Relaxed structures from a DFT study of the reaction Si-O + HF → Si-F + H-O of one molecule with one Si-O bond in amorphous Hf2Si2O5N2

They can include metastable forms, forms that only their symmetry keeps from distorting, and reference structures, such as a clean host or a free molecule. Many lattices were held, and may come from another functional. Learned potentials proposed many of the starting structures, and made any amorphous part.

A cell of the film after the reaction (1 F, 1 H, 20 Hf, 20 N, 50 O and 20 Si atoms), relaxed in r2SCAN+rVV10:
112
Lattice="11.4538 0.45 -0.1206 0.4542 11.0337 -0.2322 -0.1188 -0.2239 11.1051" pbc="T T T"
Hf 5.853 11.232 -0.268
O 4.289 9.957 -0.159
Si 10.439 0.722 0.016
N 7.719 6.561 -0.03
N 7.51 10.051 -0.024
N 4.629 7.053 0.204
Si 7.628 4.848 0.385
Hf 3.093 8.369 0.627
Hf 2.244 0.852 0.817
O 9.611 1.849 0.846
Hf 10.817 3.936 0.773
Si 6.199 6.806 0.782
O 0.613 8.518 0.98
O 0.309 0.069 1.075
O 4.174 1.345 1.258
O 8.793 4.218 1.32
O 2.928 4.382 1.283
N 6.27 5.166 1.395
O 11.431 5.635 1.413
Si 7.642 9.713 1.618
F 8.916 8.471 1.672
Hf 11.002 7.516 1.84
O 6.582 8.146 1.858
N 2.829 10.181 1.885
O 6.208 10.577 1.951
O 6.67 2.36 2.287
H 5.747 8.411 2.333
O 8.637 10.818 2.365
O 1.799 2.244 2.476
Hf 8.649 2.282 2.634
Hf 0.837 9.856 2.635
Si 2.748 3.62 2.668
O 1.5 7.213 2.819
O 10.509 3.505 2.898
O 4.237 8.339 3.022
Hf 5.154 1.242 3.065
O 4.227 3.132 3.199
Hf 6.059 4.271 3.203
O 10.791 9.168 3.273
Si 3.593 9.872 3.34
N 10.828 0.808 3.647
O 10.781 6.542 3.848
O 5.026 5.833 3.867
N 7.972 3.993 3.958
N 2.046 4.387 4.036
Hf 0.352 2 4.11
N 4.524 11.069 4.114
Hf 9.559 10.531 4.17
Si 4.533 7.282 4.349
Hf 9.747 4.89 4.363
N 2.23 9.819 4.428
O 8.477 1.5 4.478
Hf 1.332 6.322 4.505
O 8.135 9.206 4.683
O 5.76 8.067 4.985
O 5.934 2.532 5.053
N 3.113 7.279 5.252
N 10.668 3.385 5.507
O 1.995 2.18 5.561
Si 2.451 3.802 5.581
Si 7.003 8.739 5.746
Si 2.357 8.712 5.759
Hf 7.964 2.863 5.934
Hf 2.925 0.333 5.975
O 8.715 5.31 6.05
O 0.844 7.994 6.006
O 10.402 10.217 6.108
O 3.945 3.854 6.172
Si 5.084 2.755 6.453
O 1.655 4.945 6.462
O 6.437 10.017 6.522
O 7.914 0.971 6.722
O 10.041 7.503 6.675
O 7.494 7.571 6.774
Si 10.964 8.81 6.799
O 4.386 1.337 6.929
N 2.938 9.743 6.962
Si 8.733 6.581 7.075
Si 10.819 3.433 7.2
N 6.291 2.99 7.597
N 9.258 2.997 7.784
O 11.198 4.881 7.795
Hf 6.282 0.5 7.949
Hf 9.501 0.527 7.961
O 0.544 2.006 7.979
Si 1.176 5.164 8.073
O 11.105 9.433 8.288
O 0.853 6.694 8.394
N 8.739 5.838 8.607
N 8.428 10.941 8.779
O 5.408 10.41 8.896
Si 8.858 4.137 9.041
Hf 3.431 9.946 8.954
O 2.218 4.524 9.086
Si 6.019 3.186 9.325
O 8.617 8.319 9.273
Si 0.719 1.446 9.543
N 10.733 1.019 9.582
N 2.194 0.639 9.783
O 5.786 1.618 9.832
O 4.793 4.094 9.796
N 7.474 3.749 9.999
Si 8.787 6.87 9.983
Hf 0.368 7.779 10.015
O 2.083 8.865 9.985
Si 8.609 9.785 9.958
O 10.058 4.185 10.124
Hf 3.315 5.096 10.718
O 10.062 10.048 10.735
O 10.246 7.104 10.761
O 1.898 6.561 10.911
O 0.814 2.29 11.003

A cell of the film after the reaction (1 F, 1 H, 20 Hf, 20 N, 50 O and 20 Si atoms), relaxed in r2SCAN+rVV10:
112
Lattice="11.173 -0.1768 -0.0694 -0.1798 10.9036 -0.0753 -0.0705 -0.0753 11.4822" pbc="T T T"
Si 7.152 10.164 -0.06
O 7.772 0.816 0.19
O 3.425 8.682 0.341
F 1.038 10.177 0.262
H 1.465 1.444 0.39
O 4.814 4.936 0.502
O 9.591 6.065 0.5
N 5.788 7.454 0.572
Hf 9.747 8.226 0.701
O 4.097 0.299 1.004
O 0.67 4.665 0.968
N 6.537 3.184 1.101
Hf 3.811 6.69 1.108
O 1.091 1.531 1.284
O 10.019 10.091 1.304
Si 7.513 1.864 1.44
O 6.909 9.769 1.568
Si 6.697 8.13 1.801
Si 0.41 0.055 1.894
O 9.018 2.198 1.991
O 0.045 7.606 2.031
O 8.24 7.606 2.05
O 3.157 4.945 2.219
Hf 1.842 3.528 2.333
Hf 10.489 5.463 2.342
O 3.502 2.36 2.481
Hf 4.998 3.888 2.488
O 6.691 1.217 2.705
Hf 3.307 0.351 2.827
N 1.334 10.154 2.837
O 5.799 5.643 2.93
N 3.21 7.551 2.93
O 8.748 5.111 3.087
O 10.975 0.839 3.22
Si 10.038 2.244 3.227
N 11.052 3.599 3.218
N 6.201 8.189 3.452
Hf 1.336 8.075 3.58
N 4.385 9.963 3.715
Hf 6.458 10.53 3.722
Hf 7.408 6.324 3.837
Si 4.501 8.19 3.787
O 5.342 3.548 4.44
O 2.219 3.705 4.368
N 0.139 6.426 4.547
O 10.747 8.787 4.635
O 8.173 10.64 4.632
O 9.357 2.202 4.705
N 2.701 0.884 4.889
Hf 0.604 10.778 4.896
O 8.767 7.028 5.272
O 1.982 9.25 5.319
Si 2.328 2.432 5.404
Hf 0.182 4.365 5.366
Si 10.341 7.415 5.432
O 4.321 7.848 5.387
O 5.766 0.686 5.566
Si 9.061 0.853 5.647
Hf 3.801 10.118 5.709
Si 5.666 4.341 5.783
N 6.781 5.649 5.792
O 0.789 2.485 5.936
N 10.463 0.2 6.309
O 4.365 5.311 6.37
O 3.236 2.959 6.636
O 8.034 1.459 6.735
O 1.74 5.206 6.652
Si 6.403 1.513 6.859
O 5.433 9.316 6.851
N 5.912 3.186 7.03
N 10.18 4.685 6.962
Hf 5.566 7.255 7.005
Si 3.14 4.499 7.072
Hf 8.429 5.903 7.17
N 10.302 7.413 7.214
O 3.593 0.052 7.592
O 7.529 7.749 7.835
Si 10.768 0.338 7.96
Hf 0.621 6.255 8.018
O 6.11 0.803 8.285
O 1.145 0.097 8.382
O 7.963 4.015 8.363
O 6.116 5.666 8.446
Si 6.315 4.011 8.488
O 10.625 1.79 8.626
O 3.265 4.554 8.669
O 1.798 7.678 8.673
Hf 4.981 10.047 8.666
O 9.605 10.235 8.675
Hf 9.985 3.566 8.792
Si 2.637 0.418 8.872
O 5.001 7.883 8.893
Hf 9.316 8.356 8.89
O 3.008 1.925 9.326
O 8.812 6.252 9.463
N 0.376 4.979 9.596
Si 3.58 3.38 9.772
N 5.362 3.454 9.858
N 3.062 10.164 9.872
Hf 6.463 7.298 10.181
O 10.761 8.065 10.39
Hf 1.704 8.343 10.504
O 9.202 3.723 10.649
N 5.597 9.914 10.648
Si 8.762 5.241 10.783
N 8.022 8.74 10.758
O 2.521 3.75 10.984
Si 1.357 5.004 11.005
O 7.105 5.281 10.955
Si 5.987 4.085 11.335
N 2.132 6.482 11.286
Si 4.014 10.006 11.301

A cell of the film with the gas or its products, at a minimum along the reaction's path (1 F, 1 H, 20 Hf, 20 N, 50 O and 20 Si atoms), relaxed in r2SCAN+rVV10:
112
Lattice="11.173 -0.1768 -0.0694 -0.1798 10.9036 -0.0753 -0.0705 -0.0753 11.4822" pbc="T T T"
Si 7.173 10.182 -0.07
H 0.073 10.434 0.031
O 7.735 0.852 0.157
O 3.373 8.694 0.263
O 4.825 5.012 0.476
O 9.583 6.092 0.505
N 5.761 7.516 0.614
Hf 9.781 8.178 0.706
O 4.167 0.252 0.969
O 0.67 4.659 0.964
O 10.427 10.191 0.959
N 6.551 3.261 1.062
Hf 3.772 6.705 1.101
Si 7.456 1.903 1.41
O 6.945 9.822 1.563
O 1.342 1.456 1.7
Si 6.7 8.189 1.821
O 8.95 2.185 2.024
O 0.029 7.61 2.07
O 8.257 7.675 2.064
Si 0.387 0.231 2.198
O 3.16 4.948 2.189
Hf 1.843 3.471 2.284
Hf 10.497 5.444 2.367
O 3.614 2.402 2.487
Hf 5.006 3.948 2.464
Hf 3.22 0.437 2.718
O 6.598 1.269 2.651
O 5.797 5.715 2.926
N 3.19 7.583 2.914
N 1.255 10.107 2.931
O 8.738 5.141 3.082
N 11.033 3.556 3.191
Si 9.944 2.278 3.272
O 10.702 0.756 3.369
N 6.204 8.257 3.465
Hf 1.326 8.066 3.628
N 4.332 10.008 3.658
Hf 6.396 10.613 3.712
Hf 7.4 6.367 3.842
Si 4.489 8.243 3.754
O 2.179 3.674 4.325
O 5.358 3.599 4.417
N 0.105 6.386 4.552
O 8.313 -0.126 4.659
O 10.737 8.762 4.69
O 9.351 2.333 4.791
N 2.678 0.874 4.852
Hf 0.61 10.739 5.029
O 8.746 7.031 5.301
Si 2.321 2.42 5.369
Hf 0.121 4.294 5.369
O 4.303 7.885 5.356
O 1.97 9.236 5.406
Si 10.325 7.378 5.452
O 5.749 0.74 5.553
Si 9.035 0.915 5.667
Hf 3.792 10.15 5.656
Si 5.645 4.386 5.765
N 6.755 5.696 5.784
O 0.785 2.435 5.926
N 10.396 0.203 6.341
O 4.328 5.341 6.344
O 3.24 2.959 6.589
O 1.695 5.145 6.618
O 8.008 1.508 6.754
O 5.478 9.343 6.787
Si 6.379 1.567 6.852
N 5.886 3.232 7.014
Si 3.122 4.493 7.04
N 10.149 4.653 6.979
Hf 5.544 7.279 6.969
Hf 8.395 5.902 7.203
N 10.293 7.378 7.227
O 3.67 0.118 7.534
O 7.535 7.783 7.891
Si 10.799 0.343 7.971
Hf 0.585 6.174 7.996
O 1.227 0.162 8.192
O 6.123 0.865 8.291
O 7.942 4.005 8.38
O 6.149 5.701 8.399
Si 6.299 4.045 8.473
O 3.247 4.564 8.635
O 1.815 7.612 8.562
Hf 5.03 10.075 8.594
O 10.62 1.774 8.667
O 9.758 10.183 8.747
Si 2.69 0.455 8.806
Hf 9.953 3.545 8.827
O 4.951 7.898 8.839
Hf 9.335 8.321 8.895
O 3.036 1.953 9.287
O 8.911 6.212 9.427
N 0.368 4.931 9.597
Si 3.579 3.405 9.754
N 5.356 3.511 9.844
N 3.152 10.174 9.764
Hf 6.392 7.438 10.208
O 10.791 7.999 10.425
Hf 1.738 8.303 10.359
N 5.648 9.809 10.598
O 9.165 3.739 10.684
Si 8.753 5.268 10.775
N 8.069 8.756 10.791
O 7.101 5.377 10.926
F 0.913 10.329 10.936
O 2.545 3.771 10.976
Si 1.356 4.989 10.997
N 2.113 6.481 11.248
Si 4.035 9.987 11.233
Si 5.992 4.165 11.305

A cell of the film after the reaction (1 F, 1 H, 20 Hf, 20 N, 50 O and 20 Si atoms), relaxed in r2SCAN+rVV10:
112
Lattice="11.173 -0.1768 -0.0694 -0.1798 10.9036 -0.0753 -0.0705 -0.0753 11.4822" pbc="T T T"
Si 7.179 10.201 -0.107
O 7.76 0.866 0.127
O 3.402 8.674 0.276
O 4.864 4.997 0.44
O 9.633 6.171 0.434
F 0.46 10.126 0.435
N 5.807 7.518 0.586
Hf 9.893 8.246 0.63
O 0.693 4.657 0.902
O 4.206 0.244 0.993
N 6.614 3.276 1.039
Hf 3.827 6.688 1.089
Si 7.502 1.909 1.391
O 6.94 9.846 1.529
O 1.339 1.433 1.603
O 9.837 10.119 1.708
Si 6.76 8.205 1.782
Si 0.422 0.123 2.035
O 9.007 2.12 2.018
O 0.102 7.614 1.994
O 8.316 7.709 2.005
O 3.18 4.922 2.141
Hf 1.851 3.447 2.226
Hf 10.53 5.47 2.306
Hf 5.027 3.928 2.429
O 3.623 2.392 2.457
H 9.267 10.244 2.492
O 6.611 1.291 2.621
Hf 3.223 0.43 2.716
O 5.802 5.711 2.889
N 3.241 7.557 2.897
N 1.294 10.095 2.901
O 8.761 5.158 2.99
N 11.062 3.595 3.139
Si 10.037 2.269 3.239
O 10.897 0.825 3.363
N 6.248 8.261 3.426
Hf 1.376 8.063 3.583
N 4.348 9.998 3.642
Si 4.534 8.236 3.727
Hf 6.392 10.632 3.676
Hf 7.424 6.361 3.784
O 2.188 3.647 4.279
O 5.391 3.586 4.379
O 8.391 -0.096 4.507
N 0.136 6.398 4.496
O 10.745 8.769 4.611
O 9.411 2.349 4.753
N 2.698 0.866 4.852
Hf 0.624 10.738 4.941
O 8.78 7.02 5.24
Hf 0.163 4.308 5.319
O 4.36 7.882 5.329
Si 2.34 2.42 5.352
Si 10.354 7.389 5.387
O 1.989 9.209 5.356
O 5.763 0.723 5.514
Si 9.076 0.918 5.588
Hf 3.793 10.129 5.642
Si 5.684 4.377 5.725
N 6.797 5.682 5.732
O 0.825 2.482 5.956
N 10.432 0.209 6.281
O 4.377 5.341 6.308
O 3.294 2.97 6.54
O 1.746 5.171 6.572
O 8.019 1.449 6.679
Si 6.397 1.548 6.813
O 5.463 9.352 6.797
N 10.19 4.684 6.931
Hf 5.586 7.282 6.949
N 5.934 3.222 6.975
Si 3.164 4.501 6.999
Hf 8.43 5.907 7.136
N 10.338 7.413 7.162
O 3.588 0.033 7.553
O 7.561 7.788 7.789
Si 10.759 0.36 7.929
Hf 0.631 6.209 7.938
O 6.096 0.84 8.24
O 1.155 0.147 8.314
O 7.983 4.013 8.336
Si 6.339 4.044 8.433
O 6.18 5.699 8.357
O 10.585 1.802 8.599
O 3.296 4.557 8.595
O 1.897 7.597 8.554
Hf 4.983 10.069 8.593
O 9.637 10.234 8.659
Si 2.644 0.444 8.835
Hf 9.993 3.59 8.782
O 4.991 7.904 8.832
Hf 9.346 8.348 8.807
O 3.084 1.942 9.241
O 8.909 6.253 9.374
N 0.421 4.965 9.54
Si 3.625 3.398 9.711
N 5.405 3.506 9.81
N 3.047 10.184 9.852
Hf 6.44 7.441 10.193
O 10.842 8.044 10.289
Hf 1.769 8.259 10.359
N 5.636 9.841 10.58
O 9.223 3.794 10.65
Si 8.79 5.317 10.732
N 8.097 8.79 10.751
O 2.578 3.757 10.926
Si 1.399 4.981 10.947
O 7.137 5.389 10.895
N 2.171 6.461 11.223
Si 6.041 4.163 11.274
Si 4.035 9.983 11.257

A cell of the film with the gas or its products, at a minimum along the reaction's path (1 F, 1 H, 20 Hf, 20 N, 50 O and 20 Si atoms), relaxed in r2SCAN+rVV10:
112
Lattice="11.4538 0.45 -0.1206 0.4542 11.0337 -0.2322 -0.1188 -0.2239 11.1051" pbc="T T T"
O 10.367 7.377 -0.201
O 4.309 9.919 -0.18
O 1.931 6.779 -0.098
N 7.407 10.03 -0.132
Hf 5.325 0.276 -0.037
Si 10.333 0.773 0.049
N 7.718 6.601 0.015
N 4.576 7.037 0.253
Si 7.635 4.907 0.492
Hf 3.068 8.394 0.685
Hf 10.835 3.902 0.845
Hf 2.254 0.933 0.888
O 9.425 1.847 0.871
Si 6.165 6.857 0.854
O 0.671 8.609 1.015
O 0.195 0.22 1.139
O 4.174 1.375 1.294
O 2.966 4.323 1.376
O 8.828 4.311 1.43
O 11.569 5.54 1.429
N 6.28 5.242 1.488
Si 7.31 9.509 1.479
O 6.551 8.118 1.815
Hf 11.249 7.43 1.85
N 2.737 10.249 1.865
O 6.214 10.671 1.872
O 6.641 2.605 2.164
O 8.732 9.581 2.188
O 1.753 2.235 2.593
Hf 0.724 9.979 2.619
Hf 8.588 2.326 2.696
Si 2.784 3.564 2.769
O 1.643 7.055 2.775
O 10.535 3.503 2.974
O 4.111 8.43 3.019
Hf 5.472 1.243 3.215
O 4.276 3.088 3.297
Hf 6.025 4.323 3.275
O 10.924 9.083 3.28
Si 3.54 9.975 3.31
N 10.436 0.855 3.629
O 7.587 0.851 3.746
O 10.84 6.496 3.84
O 4.989 5.921 3.883
Hf 9.342 10.285 3.975
N 8.02 3.887 4.081
N 2.079 4.401 4.093
Hf 0.241 1.899 4.201
N 4.062 0.105 4.29
Si 4.486 7.395 4.303
Hf 9.774 4.876 4.415
N 2.132 9.992 4.412
Hf 1.391 6.33 4.549
O 8.162 8.942 4.81
O 5.99 2.75 5.13
O 5.658 8.148 5.072
N 3.062 7.408 5.232
O 1.951 2.198 5.609
N 10.634 3.353 5.588
Si 2.423 3.81 5.629
Si 2.278 8.831 5.734
Si 6.969 8.645 5.839
Hf 2.978 0.409 5.97
O 0.8 8.048 6.014
O 10.284 10.221 6.009
O 8.722 5.305 6.126
Hf 7.897 3.096 6.162
O 3.924 3.916 6.186
Si 5.08 2.855 6.502
O 1.631 4.993 6.496
O 8.003 1.15 6.553
O 6.573 10.004 6.582
O 9.988 7.531 6.71
Si 10.883 8.871 6.746
O 4.589 1.312 6.755
O 7.383 7.458 6.884
N 2.911 9.833 6.94
Si 8.716 6.587 7.161
Si 10.795 3.426 7.286
N 6.265 3.132 7.675
Hf 6.271 0.53 7.947
Hf 9.521 0.551 7.9
N 9.236 3.062 7.903
O 11.23 4.857 7.87
O 0.471 1.935 8.016
Si 1.147 5.235 8.098
O 11.092 9.532 8.221
F 3.144 2.577 8.293
O 0.77 6.73 8.462
H 2.806 3.473 8.668
N 8.784 5.857 8.692
N 8.448 10.953 8.703
O 5.329 10.544 8.836
Hf 3.391 9.939 8.962
O 2.266 4.627 9.08
Si 8.857 4.176 9.168
O 8.727 8.326 9.289
Si 6.004 3.246 9.427
N 10.642 1.053 9.622
Si 0.666 1.406 9.596
O 5.82 1.652 9.836
N 2.093 0.551 9.88
O 4.765 4.124 9.93
Si 8.574 9.811 9.926
Hf 0.305 7.885 10.036
O 2.08 8.796 9.968
N 7.465 3.791 10.108
Si 8.811 6.894 10.069
O 10.064 4.234 10.23
O 10.02 10.069 10.743
Hf 3.296 5.144 10.867
O 0.814 2.33 10.997

A cell of the film after the reaction (1 F, 1 H, 20 Hf, 20 N, 50 O and 20 Si atoms), relaxed in r2SCAN+rVV10:
112
Lattice="11.4538 0.45 -0.1206 0.4542 11.0337 -0.2322 -0.1188 -0.2239 11.1051" pbc="T T T"
O 10.408 7.36 -0.215
N 7.465 10.058 -0.159
N 7.713 6.647 -0.086
O 4.244 10.002 -0.111
Hf 5.357 0.281 -0.047
Si 10.39 0.857 0.034
O 1.109 2.556 -0.043
H 1.775 3.268 0.107
O 1.782 6.67 0.15
N 4.561 7.055 0.21
Si 7.65 4.963 0.419
Hf 10.729 3.796 0.772
Si 6.169 6.896 0.784
Hf 3.013 8.328 0.761
Hf 2.324 0.752 0.86
O 9.402 1.853 0.882
O 0.725 8.687 0.938
O 0.217 0.298 1.168
O 2.921 4.187 1.228
O 4.191 1.381 1.27
O 8.828 4.395 1.391
N 6.288 5.277 1.413
O 0.234 4.878 1.458
Si 7.346 9.535 1.451
Hf 11.562 7.258 1.626
O 6.576 8.14 1.753
N 2.736 10.177 1.912
O 6.235 10.683 1.854
O 6.654 2.589 2.132
O 8.752 9.634 2.171
O 1.801 2.169 2.62
Hf 0.718 9.969 2.633
Hf 8.574 2.29 2.727
Si 2.788 3.532 2.705
O 1.834 7.11 2.748
O 10.487 3.485 2.913
O 4.199 8.457 3.063
Hf 5.472 1.25 3.212
O 4.304 3.12 3.223
Hf 6.033 4.34 3.189
O 10.968 9.057 3.252
Si 3.562 9.969 3.355
N 10.439 0.859 3.637
O 10.949 6.448 3.652
O 7.583 0.847 3.771
O 5.022 5.923 3.861
N 2.137 4.43 4.035
Hf 9.385 10.261 3.957
Hf 0.244 1.932 4.144
N 7.977 3.883 4.061
N 4.057 0.143 4.321
Hf 9.742 4.941 4.306
Si 4.528 7.389 4.323
N 2.145 9.986 4.436
Hf 1.424 6.363 4.511
O 8.184 8.947 4.804
O 5.908 2.684 5.149
O 5.702 8.103 5.121
N 3.102 7.402 5.243
N 10.646 3.496 5.469
O 1.919 2.248 5.608
Si 2.393 3.856 5.601
Si 2.327 8.824 5.749
Si 6.991 8.694 5.844
Hf 2.933 0.428 5.985
O 8.721 5.428 6.023
O 0.843 8.059 6.03
O 10.325 10.287 5.998
Hf 7.852 3.129 6.125
O 3.847 3.916 6.295
O 1.56 5.067 6.417
O 8.038 1.199 6.539
Si 5.027 2.858 6.53
O 6.562 10.092 6.501
O 10 7.631 6.644
Si 10.927 8.945 6.73
N 2.985 9.816 6.942
O 4.413 1.4 6.963
O 7.42 7.571 6.954
Si 10.811 3.334 7.144
Si 8.752 6.668 7.106
O 0.114 1.418 7.613
N 6.26 3.139 7.657
N 9.233 3.146 7.805
Hf 6.319 0.545 7.949
Hf 9.611 0.692 7.851
O 11.517 4.52 7.958
Si 1.187 5.237 8.082
O 11.206 9.624 8.195
O 0.491 6.622 8.491
N 8.876 5.913 8.624
N 8.51 11.015 8.674
F 1.9 2.508 8.765
O 5.386 10.495 8.854
O 2.482 5.04 8.967
Hf 3.453 9.793 8.965
Si 8.902 4.236 9.089
Si 0.82 1.405 9.345
O 8.868 8.388 9.283
Si 6.049 3.242 9.411
N 10.689 1.325 9.678
O 5.863 1.649 9.828
N 1.977 0.289 9.88
O 4.791 4.06 9.946
O 2.224 8.469 9.879
Si 8.635 9.88 9.896
N 7.511 3.833 10.041
Si 8.864 6.931 10.025
Hf 0.282 7.935 9.977
O 10.085 4.277 10.179
O 10.108 10.151 10.673
Hf 3.331 5.155 10.773

A cell of the film with the gas or its products, at a minimum along the reaction's path (1 F, 1 H, 20 Hf, 20 N, 50 O and 20 Si atoms), relaxed in r2SCAN+rVV10:
112
Lattice="11.4538 0.45 -0.1206 0.4542 11.0337 -0.2322 -0.1188 -0.2239 11.1051" pbc="T T T"
O 4.336 9.945 -0.24
Hf 5.366 0.299 -0.055
N 7.486 10.093 -0.132
Si 10.457 0.812 -0.045
N 7.721 6.658 -0.036
N 4.541 7.056 0.093
Si 7.665 4.927 0.407
Hf 3.033 8.434 0.544
Si 6.109 6.799 0.645
O 9.567 1.915 0.764
Hf 10.856 3.944 0.795
Hf 2.311 0.982 0.856
O 0.725 8.633 0.957
O 0.301 0.217 1.065
O 4.235 1.38 1.286
O 2.998 4.328 1.279
N 6.225 5.207 1.29
O 11.617 5.588 1.343
O 8.82 4.362 1.403
Si 7.376 9.559 1.449
O 6.414 8.143 1.706
Hf 11.287 7.458 1.801
N 2.824 10.242 1.819
O 6.231 10.633 1.891
O 6.724 2.592 2.084
O 8.757 9.364 2.183
H 5.571 8.374 2.27
Hf 8.668 2.248 2.639
O 1.86 2.264 2.557
Hf 0.8 10.009 2.577
Si 2.906 3.599 2.704
O 1.698 7.081 2.716
O 10.539 3.58 2.901
O 4.311 8.455 3.019
Hf 5.542 1.31 3.203
O 4.427 3.187 3.209
Hf 6.242 4.442 3.153
O 10.996 9.116 3.232
Si 3.618 9.997 3.274
F 7.886 6.028 3.509
O 7.656 0.742 3.603
N 10.498 0.892 3.553
O 5.023 5.906 3.801
O 10.901 6.491 3.758
Hf 9.409 10.257 3.937
N 2.194 4.42 4.038
N 8.063 3.58 4.108
Hf 0.236 2.018 4.157
Hf 9.548 5.008 4.244
N 4.104 0.152 4.27
Si 4.544 7.344 4.326
N 2.209 9.947 4.353
Hf 1.42 6.309 4.476
O 8.187 9.001 4.814
O 5.969 2.493 5.141
O 5.724 8.084 5.085
N 3.109 7.39 5.193
N 10.611 3.412 5.515
O 1.974 2.226 5.557
Si 2.478 3.831 5.588
Si 2.325 8.809 5.691
Si 6.997 8.687 5.837
Hf 2.969 0.417 5.911
O 0.844 8.028 5.947
O 10.358 10.203 5.93
Hf 7.968 3.022 6.125
O 8.652 5.301 6.074
O 3.952 3.878 6.237
O 1.667 5.007 6.43
O 8.084 1.083 6.505
Si 5.092 2.782 6.491
O 6.529 10.068 6.506
O 10.011 7.508 6.613
Si 10.923 8.836 6.673
O 7.433 7.541 6.91
N 2.923 9.835 6.899
O 4.395 1.37 6.972
Si 8.726 6.589 7.097
Si 10.832 3.485 7.197
N 6.315 3.041 7.635
Hf 9.591 0.511 7.846
O 11.194 4.949 7.758
Hf 6.321 0.549 7.922
N 9.301 3.057 7.864
O 0.586 2.089 7.973
Si 1.164 5.235 8.038
O 11.08 9.517 8.149
O 0.807 6.76 8.367
N 8.796 5.886 8.64
N 8.492 10.986 8.674
O 5.416 10.53 8.828
Hf 3.445 10.024 8.901
O 2.206 4.583 9.04
Si 8.905 4.196 9.096
O 8.736 8.373 9.258
Si 6.043 3.244 9.374
N 10.791 1.039 9.513
Si 0.767 1.497 9.525
N 2.249 0.709 9.799
O 5.862 1.661 9.831
O 4.773 4.109 9.8
O 2.07 8.907 9.885
Si 8.638 9.855 9.901
N 7.503 3.822 10.03
Si 8.831 6.93 10.006
Hf 0.335 7.874 9.957
O 10.084 4.286 10.184
Hf 3.255 5.098 10.711
O 10.088 10.123 10.694
O 10.259 7.19 10.846
O 1.804 6.594 10.885
O 0.83 2.348 10.98

A cell of the film after the reaction (1 F, 1 H, 20 Hf, 20 N, 50 O and 20 Si atoms), relaxed in r2SCAN+rVV10:
112
Lattice="11.4538 0.45 -0.1206 0.4542 11.0337 -0.2322 -0.1188 -0.2239 11.1051" pbc="T T T"
O 2.018 6.8 -0.155
O 4.539 9.802 -0.236
Si 10.489 0.767 -0.03
N 7.689 10.78 0.018
H 5.731 8.921 0.129
N 7.865 6.463 0.194
N 4.612 6.938 0.409
Si 7.649 4.774 0.453
O 6.55 8.514 0.587
Hf 3.145 8.33 0.715
O 9.609 1.841 0.818
Hf 10.853 3.893 0.814
Hf 2.286 0.955 0.904
Si 6.264 6.786 0.985
O 0.725 8.586 1.016
O 0.318 0.152 1.086
O 4.207 1.383 1.282
O 2.957 4.247 1.327
N 6.218 5.009 1.331
Si 7.402 9.75 1.336
O 8.819 4.134 1.394
O 11.526 5.566 1.399
Hf 11.236 7.45 1.826
N 2.849 10.241 1.852
O 6.161 10.56 1.981
O 6.685 2.497 2.147
O 8.684 9.329 2.161
F 6.663 7.208 2.546
O 1.796 2.197 2.601
Hf 8.655 2.279 2.632
Hf 0.812 9.958 2.599
O 1.657 7.035 2.747
Si 2.829 3.538 2.752
O 10.576 3.517 2.963
O 4.203 8.4 3.016
Hf 6.049 4.289 3.179
O 10.959 9.082 3.24
Hf 5.543 1.2 3.261
O 4.319 3.052 3.271
Si 3.625 9.947 3.314
N 10.497 0.839 3.575
O 7.67 0.751 3.666
O 10.86 6.489 3.84
O 4.911 5.793 3.862
Hf 9.38 10.209 3.926
N 8.047 3.831 4.061
N 2.108 4.362 4.074
Hf 0.275 1.905 4.184
N 4.112 0.082 4.343
Si 4.529 7.306 4.278
Hf 9.787 4.874 4.409
N 2.197 9.949 4.4
Hf 1.424 6.298 4.518
O 8.191 8.944 4.829
O 6.002 2.541 5.098
O 5.718 7.992 5.09
N 3.102 7.367 5.204
O 1.984 2.17 5.607
N 10.673 3.366 5.578
Si 2.45 3.789 5.62
Si 2.335 8.785 5.723
Si 6.972 8.645 5.826
Hf 3.005 0.373 5.98
O 0.843 8.017 5.975
O 10.352 10.194 5.953
Hf 7.961 3.081 6.133
O 8.707 5.333 6.117
O 3.946 3.874 6.203
O 8.086 1.134 6.514
Si 5.117 2.821 6.452
O 1.675 4.966 6.487
O 6.493 10.05 6.453
O 10.018 7.521 6.7
Si 10.934 8.84 6.712
O 4.466 1.397 6.95
O 7.436 7.556 6.953
N 2.954 9.781 6.953
Si 8.73 6.61 7.166
Si 10.863 3.485 7.277
N 6.34 3.178 7.561
Hf 9.612 0.515 7.839
O 11.219 4.957 7.814
Hf 6.344 0.521 7.869
N 9.303 3.097 7.873
O 0.621 2.085 8.028
Si 1.214 5.217 8.112
O 11.112 9.496 8.19
O 0.895 6.755 8.413
N 8.517 10.915 8.591
N 8.784 5.939 8.724
O 5.459 10.527 8.829
Hf 3.495 9.941 8.961
Si 8.916 4.228 9.129
O 2.226 4.558 9.134
Si 6.057 3.319 9.294
N 10.808 1.026 9.529
Si 0.807 1.452 9.562
O 8.391 8.41 9.615
O 5.808 1.727 9.678
O 4.805 4.186 9.746
N 2.29 0.644 9.845
N 7.518 3.774 10.015
Hf 0.429 7.868 10.008
O 2.157 8.897 10.023
Si 8.63 9.967 9.97
O 10.113 4.248 10.201
Si 8.789 6.924 10.159
O 10.152 10.076 10.655
Hf 3.337 5.076 10.816
O 10.301 7.226 10.828
Hf 5.241 0.256 10.995
O 0.848 2.294 11.02
